Relaxed structures: Ba3In4O9

In Ba3In4O9, every Ba atom was replaced by Ca, Sr or Pb. Each began in the structure of Ba3In4O9, and the atoms and the lattice relaxed within its symmetry.

Ba3In4O9 (R32), relaxed in PBEsol (VASP):
{"group": "R32", "cell": {"a": 5.893, "c": 24.439}, "sites": [["Ba", "3a", 0, 0, 0], ["Ba", "6c", 0, 0, 0.4191], ["In", "6c", 0, 0, 0.1593], ["In", "6c", 0, 0, 0.2822], ["O", "9d", 0, 0.4484, 0], ["O", "18f", 0.0134, 0.5523, 0.4433]]}

Ca3In4O9 (R32), unstable to distortion according to a learned potential, relaxed in PBEsol (VASP):
{"group": "R32", "cell": {"a": 5.636, "c": 24.061}, "sites": [["Ca", "3a", 0, 0, 0], ["Ca", "6c", 0, 0, 0.4092], ["In", "6c", 0, 0, 0.1567], ["In", "6c", 0, 0, 0.2809], ["O", "9d", 0, 0.3941, 0], ["O", "18f", 0.0176, 0.6255, 0.4435]]}

Sr3In4O9 (R32), relaxed in PBEsol (VASP):
{"group": "R32", "cell": {"a": 5.784, "c": 24.258}, "sites": [["In", "6c", 0, 0, 0.1581], ["In", "6c", 0, 0, 0.2817], ["O", "9d", 0, 0.4179, 0], ["O", "18f", 0.0153, 0.5937, 0.4435], ["Sr", "3a", 0, 0, 0], ["Sr", "6c", 0, 0, 0.4136]]}

Pb3In4O9 (R32), unstable to distortion according to a learned potential, relaxed in PBEsol (VASP):
{"group": "R32", "cell": {"a": 5.817, "c": 24.15}, "sites": [["In", "6c", 0, 0, 0.1572], ["In", "6c", 0, 0, 0.2815], ["O", "9d", 0, 0.4194, 0], ["O", "18f", 0.0172, 0.5869, 0.4434], ["Pb", "3a", 0, 0, 0], ["Pb", "6c", 0, 0, 0.4163]]}

Pb3In4O9 (R32), held on the lattice of Ba3In4O9, relaxed in r2SCAN (VASP):
{"group": "R32", "cell": {"a": 5.918, "c": 24.51}, "sites": [["In", "6c", 0, 0, 0.1568], ["In", "6c", 0, 0, 0.281], ["O", "9d", 0, 0.4218, 0], ["O", "18f", 0.0182, 0.5828, 0.4436], ["Pb", "3a", 0, 0, 0], ["Pb", "6c", 0, 0, 0.4151]]}

Pb3In4O9 (R32), held on the lattice of Ba3In4O9, relaxed in PBEsol (VASP):
{"group": "R32", "cell": {"a": 5.893, "c": 24.439}, "sites": [["In", "6c", 0, 0, 0.1568], ["In", "6c", 0, 0, 0.2811], ["O", "9d", 0, 0.4184, 0], ["O", "18f", 0.0191, 0.5884, 0.4438], ["Pb", "3a", 0, 0, 0], ["Pb", "6c", 0, 0, 0.4151]]}
